Relaxed structures: Immm Rb2PtS2(001) on P-31m CaSb2O6(10-12)

4 cells of Rb2PtS2(001) on 2 of CaSb2O6(10-12), with [2-10] along [10-1-1]; the film is strained by +2.2% and +0.9% in the plane and −0.7% along its normal. The learned potential PET-MAD placed the film on the substrate, for up to three pairs of terminations. DFT then relaxed up to 6 Å on each side of the interface, with the rest of the substrate held and the rest of the film rigid, and the same atoms of each slab alone.

The strained slab of Immm Rb2PtS2(001) alone (20 Pt, 40 Rb and 40 S atoms), relaxed in r2SCAN+rVV10:
100
Lattice="0 10.3765 0 -10.5058 0 0 0 0 35.84" pbc="T T F"
Rb -5.929 1.27 6.579
Rb -3.301 3.864 6.58
Rb -0.674 6.457 6.582
Rb -8.556 9.052 6.58
S -3.057 1.046 8.149
Pt -0.675 1.269 8.141
Pt -8.556 3.862 8.141
S -8.31 6.234 8.15
Pt -5.928 6.457 8.141
S -5.685 8.829 8.149
Pt -3.303 9.051 8.141
S -8.799 1.491 8.151
S -0.431 3.64 8.151
S -6.174 4.085 8.15
S -3.546 6.679 8.151
S -0.921 9.274 8.151
Rb -5.927 1.267 10.096
Rb -3.306 3.863 10.096
Rb -0.677 6.457 10.096
Rb -8.556 9.052 10.096
Rb -9.869 2.564 11.162
Rb -7.245 5.158 11.162
Rb -4.618 7.753 11.162
Rb -1.991 10.348 11.162
S -4.86 0.189 13.056
S -7.002 2.346 13.056
Pt -4.618 2.565 13.056
S -2.234 2.783 13.056
S -4.375 4.94 13.056
Pt -1.992 5.16 13.056
S -10.113 5.377 13.056
S -1.749 7.534 13.056
Pt -9.871 7.754 13.056
S -7.487 7.972 13.056
S -9.628 10.128 13.056
Pt -7.245 10.348 13.056
Rb -9.869 2.567 14.908
Rb -7.243 5.161 14.908
Rb -4.616 7.755 14.908
Rb -1.99 10.349 14.908
Rb -5.929 1.271 16.065
Rb -3.303 3.865 16.065
Rb -0.676 6.46 16.065
Rb -8.556 9.054 16.065
S -3.062 1.049 17.917
Pt -0.679 1.268 17.917
S -8.8 1.486 17.917
S -0.436 3.643 17.917
Pt -8.558 3.862 17.917
S -6.173 4.08 17.917
S -8.315 6.237 17.917
Pt -5.932 6.457 17.917
S -3.547 6.675 17.917
S -5.689 8.831 17.917
Pt -3.305 9.051 17.917
S -0.92 9.269 17.917
Rb -5.929 1.27 19.77
Rb -3.303 3.864 19.77
Rb -0.676 6.458 19.77
Rb -8.556 9.052 19.77
Rb -9.869 2.568 20.926
Rb -7.242 5.162 20.926
Rb -4.616 7.756 20.926
Rb -1.989 10.351 20.926
S -4.86 0.189 22.779
S -7.002 2.346 22.779
Pt -4.618 2.565 22.779
S -2.234 2.783 22.779
S -4.375 4.94 22.779
Pt -1.992 5.16 22.779
S -10.113 5.377 22.779
S -1.749 7.534 22.779
Pt -9.871 7.754 22.779
S -7.487 7.972 22.779
S -9.628 10.128 22.779
Pt -7.245 10.348 22.779
Rb -9.869 2.566 24.655
Rb -7.242 5.16 24.655
Rb -4.616 7.755 24.655
Rb -1.989 10.349 24.655
Rb -5.918 1.274 25.743
Rb -3.292 3.868 25.743
Rb -0.665 6.462 25.743
Rb -8.545 9.056 25.743
S -3.051 1.05 27.697
Pt -0.669 1.272 27.687
S -8.791 1.495 27.688
S -0.425 3.644 27.697
Pt -8.549 3.866 27.687
S -6.165 4.089 27.688
S -8.304 6.238 27.697
Pt -5.922 6.461 27.687
S -3.538 6.683 27.688
S -5.678 8.832 27.697
Pt -3.296 9.055 27.687
S -0.912 9.277 27.688
Rb -5.929 1.276 29.299
Rb -3.302 3.87 29.299
Rb -0.676 6.464 29.299
Rb -8.555 9.059 29.299
